Relaxed structures from a DFT study of MeOH adsorbed on bare Pt(111)

They can include metastable forms and reference structures, such as a clean host or a free molecule. Learned potentials proposed many of the starting structures, and made any amorphous part.

A slab (CH4OPt64), relaxed in r2SCAN+rVV10 with the first 32 atoms held:
70
Lattice="11.1024 0 0 -5.5512 9.615 0 0 0 24" pbc="T T F"
Pt 0 1.603 5
Pt 2.776 1.603 5
Pt 5.551 1.603 5
Pt 8.327 1.603 5
Pt -1.388 4.006 5
Pt 1.388 4.006 5
Pt 4.163 4.006 5
Pt 6.939 4.006 5
Pt -2.776 6.41 5
Pt 0 6.41 5
Pt 2.776 6.41 5
Pt 5.551 6.41 5
Pt -4.163 8.814 5
Pt -1.388 8.814 5
Pt 1.388 8.814 5
Pt 4.163 8.814 5
Pt 1.388 0.801 7.266
Pt 4.163 0.801 7.266
Pt 6.939 0.801 7.266
Pt 9.715 0.801 7.266
Pt 0 3.205 7.266
Pt 2.776 3.205 7.266
Pt 5.551 3.205 7.266
Pt 8.327 3.205 7.266
Pt -1.388 5.609 7.266
Pt 1.388 5.609 7.266
Pt 4.163 5.609 7.266
Pt 6.939 5.609 7.266
Pt -2.776 8.012 7.266
Pt 0 8.012 7.266
Pt 2.776 8.012 7.266
Pt 5.551 8.012 7.266
Pt 0.003 -0.001 9.503
Pt 8.332 -0.001 9.503
Pt -1.383 2.4 9.511
Pt 1.389 2.399 9.504
Pt 4.167 2.402 9.51
Pt 6.946 2.399 9.502
Pt -2.769 4.803 9.503
Pt 0.002 4.802 9.504
Pt 2.779 4.803 9.509
Pt 5.556 4.803 9.509
Pt -4.161 7.207 9.511
Pt -1.383 7.218 9.529
Pt 1.394 7.205 9.51
Pt 4.167 7.209 9.509
Pt -2.768 9.609 9.524
Pt -0.004 9.606 9.527
Pt 0.009 1.595 11.793
Pt 2.777 1.611 11.788
Pt 5.571 1.617 11.78
Pt 8.339 1.595 11.793
Pt -1.378 3.995 11.792
Pt 1.398 3.995 11.793
Pt 4.172 4.002 11.795
Pt 6.949 3.998 11.792
Pt -2.779 6.381 11.783
Pt 0.024 6.381 11.786
Pt 2.791 6.398 11.795
Pt 5.557 6.399 11.794
Pt -4.174 8.803 11.785
Pt -1.369 8.796 11.831
Pt 1.424 8.802 11.783
Pt 4.176 8.806 11.793
O -1.526 8.833 14.091
H -2.343 9.344 14.191
H 5.229 0.891 14.488
H 0.431 8.9 14.648
C -0.471 9.479 14.835
H -0.723 9.458 15.896

A slab (CH4OPt64), relaxed in r2SCAN+rVV10 with the first 32 atoms held:
70
Lattice="11.1024 0 0 -5.5512 9.615 0 0 0 24" pbc="T T F"
Pt 0 1.603 5
Pt 2.776 1.603 5
Pt 5.551 1.603 5
Pt 8.327 1.603 5
Pt -1.388 4.006 5
Pt 1.388 4.006 5
Pt 4.163 4.006 5
Pt 6.939 4.006 5
Pt -2.776 6.41 5
Pt 0 6.41 5
Pt 2.776 6.41 5
Pt 5.551 6.41 5
Pt -4.163 8.814 5
Pt -1.388 8.814 5
Pt 1.388 8.814 5
Pt 4.163 8.814 5
Pt 1.388 0.801 7.266
Pt 4.163 0.801 7.266
Pt 6.939 0.801 7.266
Pt 9.715 0.801 7.266
Pt 0 3.205 7.266
Pt 2.776 3.205 7.266
Pt 5.551 3.205 7.266
Pt 8.327 3.205 7.266
Pt -1.388 5.609 7.266
Pt 1.388 5.609 7.266
Pt 4.163 5.609 7.266
Pt 6.939 5.609 7.266
Pt -2.776 8.012 7.266
Pt 0 8.012 7.266
Pt 2.776 8.012 7.266
Pt 5.551 8.012 7.266
Pt 1.389 2.396 9.503
Pt 4.16 2.397 9.504
Pt 6.937 2.398 9.509
Pt 9.714 2.398 9.509
Pt -0.003 4.801 9.509
Pt 2.774 4.815 9.531
Pt 5.551 4.801 9.51
Pt 8.325 4.804 9.509
Pt -1.391 7.21 9.502
Pt 1.392 7.204 9.525
Pt 4.157 7.204 9.524
Pt 6.938 7.209 9.504
Pt -2.777 9.61 9.511
Pt -0.003 9.609 9.504
Pt 2.774 9.612 9.511
Pt 5.552 9.609 9.503
Pt -0.003 1.589 11.792
Pt 2.772 1.587 11.793
Pt 5.548 1.589 11.793
Pt 8.324 1.596 11.796
Pt -1.396 3.992 11.794
Pt 1.372 3.972 11.784
Pt 4.173 3.974 11.787
Pt 6.94 3.992 11.793
Pt -2.78 6.4 11.792
Pt -0.026 6.397 11.779
Pt 2.772 6.386 11.832
Pt 5.568 6.397 11.781
Pt -4.167 8.804 11.791
Pt -1.392 8.804 11.793
Pt 1.377 8.822 11.789
Pt 4.167 8.822 11.786
O 2.832 6.533 14.094
H 2.85 7.495 14.196
H 0.775 6.434 14.5
H 1.712 4.927 14.651
C 1.719 5.998 14.84
H 1.878 6.194 15.902

A slab (CH4OPt64), relaxed in rev-vdW-DF2 with the first 32 atoms held:
70
Lattice="11.1835 0 0 -5.5917 9.6852 0 0 0 24.1752" pbc="T T F"
Pt 0 1.615 5.037
Pt 2.796 1.615 5.037
Pt 5.591 1.615 5.037
Pt 8.388 1.615 5.037
Pt -1.398 4.035 5.037
Pt 1.398 4.035 5.037
Pt 4.193 4.035 5.037
Pt 6.99 4.035 5.037
Pt -2.796 6.457 5.037
Pt 0 6.457 5.037
Pt 2.796 6.457 5.037
Pt 5.592 6.457 5.037
Pt -4.193 8.878 5.037
Pt -1.398 8.878 5.037
Pt 1.398 8.878 5.037
Pt 4.193 8.878 5.037
Pt 1.398 0.807 7.319
Pt 4.193 0.807 7.319
Pt 6.99 0.807 7.319
Pt 9.786 0.807 7.319
Pt 0 3.228 7.319
Pt 2.796 3.228 7.319
Pt 5.592 3.228 7.319
Pt 8.388 3.228 7.319
Pt -1.398 5.65 7.319
Pt 1.398 5.65 7.319
Pt 4.193 5.65 7.319
Pt 6.99 5.65 7.319
Pt -2.796 8.07 7.319
Pt 0 8.07 7.319
Pt 2.796 8.07 7.319
Pt 5.592 8.07 7.319
Pt 0.002 0 9.573
Pt 8.392 0 9.573
Pt -1.394 2.418 9.579
Pt 1.399 2.417 9.573
Pt 4.196 2.42 9.579
Pt 6.996 2.417 9.572
Pt -2.791 4.839 9.573
Pt 0.002 4.838 9.574
Pt 2.798 4.839 9.578
Pt 5.595 4.839 9.578
Pt -4.192 7.26 9.579
Pt -1.394 7.27 9.596
Pt 1.403 7.259 9.578
Pt 4.197 7.262 9.579
Pt -2.789 9.68 9.591
Pt -0.005 9.677 9.595
Pt 0.006 1.608 11.875
Pt 2.796 1.623 11.87
Pt 5.608 1.628 11.863
Pt 8.397 1.608 11.875
Pt -1.39 4.026 11.875
Pt 1.406 4.026 11.875
Pt 4.2 4.032 11.877
Pt 6.997 4.029 11.875
Pt -2.8 6.432 11.866
Pt 0.021 6.431 11.868
Pt 2.808 6.446 11.877
Pt 5.596 6.448 11.876
Pt -4.204 8.87 11.868
Pt -1.381 8.863 11.914
Pt 1.429 8.868 11.865
Pt 4.203 8.872 11.875
O -1.552 8.888 14.225
H -2.387 9.392 14.304
H 5.225 0.904 14.629
H 0.403 8.981 14.825
C -0.516 9.557 14.985
H -0.79 9.548 16.049

A slab (CH4OPt64), relaxed in vdW-DF2 with the first 32 atoms held:
70
Lattice="11.6431 0 0 -5.8215 10.0832 0 0 0 25.1688" pbc="T T F"
Pt 0 1.681 5.244
Pt 2.911 1.681 5.244
Pt 5.821 1.681 5.244
Pt 8.732 1.681 5.244
Pt -1.456 4.201 5.244
Pt 1.456 4.201 5.244
Pt 4.366 4.201 5.244
Pt 7.277 4.201 5.244
Pt -2.911 6.722 5.244
Pt 0 6.722 5.244
Pt 2.911 6.722 5.244
Pt 5.821 6.722 5.244
Pt -4.366 9.243 5.244
Pt -1.456 9.243 5.244
Pt 1.456 9.243 5.244
Pt 4.366 9.243 5.244
Pt 1.456 0.84 7.62
Pt 4.366 0.84 7.62
Pt 7.277 0.84 7.62
Pt 10.188 0.84 7.62
Pt 0 3.361 7.62
Pt 2.911 3.361 7.62
Pt 5.821 3.361 7.62
Pt 8.732 3.361 7.62
Pt -1.456 5.882 7.62
Pt 1.456 5.882 7.62
Pt 4.366 5.882 7.62
Pt 7.277 5.882 7.62
Pt -2.911 8.402 7.62
Pt 0 8.402 7.62
Pt 2.911 8.402 7.62
Pt 5.821 8.402 7.62
Pt 8.738 -0.001 9.964
Pt -1.449 2.516 9.974
Pt 1.457 2.514 9.965
Pt 4.37 2.518 9.97
Pt 7.286 2.514 9.963
Pt -2.902 5.036 9.965
Pt 0.003 5.035 9.966
Pt 2.915 5.036 9.971
Pt 5.828 5.036 9.971
Pt -4.363 7.557 9.971
Pt -1.449 7.569 9.99
Pt 1.463 7.556 9.97
Pt 4.371 7.56 9.971
Pt -5.817 10.082 9.965
Pt -2.9 10.075 9.987
Pt -0.004 10.073 9.99
Pt 0.012 1.67 12.376
Pt 2.914 1.691 12.365
Pt 5.846 1.698 12.357
Pt 8.747 1.67 12.375
Pt -1.442 4.186 12.374
Pt 1.468 4.187 12.374
Pt 4.378 4.196 12.376
Pt 7.291 4.189 12.373
Pt -2.914 6.688 12.36
Pt 0.03 6.687 12.363
Pt 2.931 6.706 12.376
Pt 5.829 6.709 12.375
Pt -4.378 9.23 12.364
Pt -1.432 9.223 12.403
Pt 1.499 9.228 12.36
Pt 4.381 9.235 12.375
O -1.583 9.216 14.884
H -2.427 9.684 15.012
H 5.389 0.855 15.34
H 0.381 9.357 15.471
C -0.54 9.901 15.663
H -0.794 9.85 16.722

A slab (CH4OPt64), relaxed in RPBE with the first 32 atoms held:
70
Lattice="11.2922 0 0 -5.6461 9.7794 0 0 0 24.4104" pbc="T T F"
Pt 0 1.63 5.085
Pt 2.824 1.63 5.085
Pt 5.646 1.63 5.085
Pt 8.469 1.63 5.085
Pt -1.412 4.074 5.085
Pt 1.412 4.074 5.085
Pt 4.234 4.074 5.085
Pt 7.058 4.074 5.085
Pt -2.824 6.52 5.085
Pt 0 6.52 5.085
Pt 2.823 6.52 5.085
Pt 5.646 6.52 5.085
Pt -4.234 8.965 5.085
Pt -1.412 8.965 5.085
Pt 1.412 8.965 5.085
Pt 4.234 8.965 5.085
Pt 1.412 0.815 7.39
Pt 4.234 0.815 7.39
Pt 7.058 0.815 7.39
Pt 9.881 0.815 7.39
Pt 0 3.26 7.39
Pt 2.823 3.26 7.39
Pt 5.646 3.26 7.39
Pt 8.469 3.26 7.39
Pt -1.412 5.705 7.39
Pt 1.412 5.705 7.39
Pt 4.234 5.705 7.39
Pt 7.058 5.705 7.39
Pt -2.824 8.149 7.39
Pt 0 8.149 7.39
Pt 2.823 8.149 7.39
Pt 5.646 8.149 7.39
Pt 0.001 0.001 9.666
Pt 8.47 0.001 9.666
Pt -1.41 2.444 9.669
Pt 1.412 2.443 9.666
Pt 4.235 2.445 9.669
Pt 7.06 2.443 9.666
Pt -2.821 4.889 9.666
Pt 0 4.889 9.666
Pt 2.823 4.889 9.669
Pt 5.647 4.889 9.669
Pt -4.235 7.334 9.668
Pt -1.41 7.34 9.677
Pt 1.414 7.333 9.668
Pt 4.236 7.335 9.669
Pt -2.817 9.776 9.678
Pt -0.005 9.775 9.678
Pt 0.002 1.629 11.988
Pt 2.822 1.636 11.985
Pt 5.652 1.638 11.981
Pt 8.473 1.629 11.987
Pt -1.409 4.072 11.986
Pt 1.414 4.072 11.987
Pt 4.237 4.076 11.988
Pt 7.06 4.073 11.986
Pt -2.826 6.511 11.98
Pt 0.008 6.511 11.981
Pt 2.828 6.517 11.988
Pt 5.646 6.517 11.987
Pt -4.242 8.963 11.982
Pt -1.405 8.963 12.022
Pt 1.424 8.962 11.982
Pt 4.237 8.964 11.987
O -1.658 8.901 14.822
H -2.481 9.417 14.799
H 5.123 0.822 15.38
H 0.199 8.993 15.679
C -0.732 9.571 15.706
H -1.119 9.582 16.738
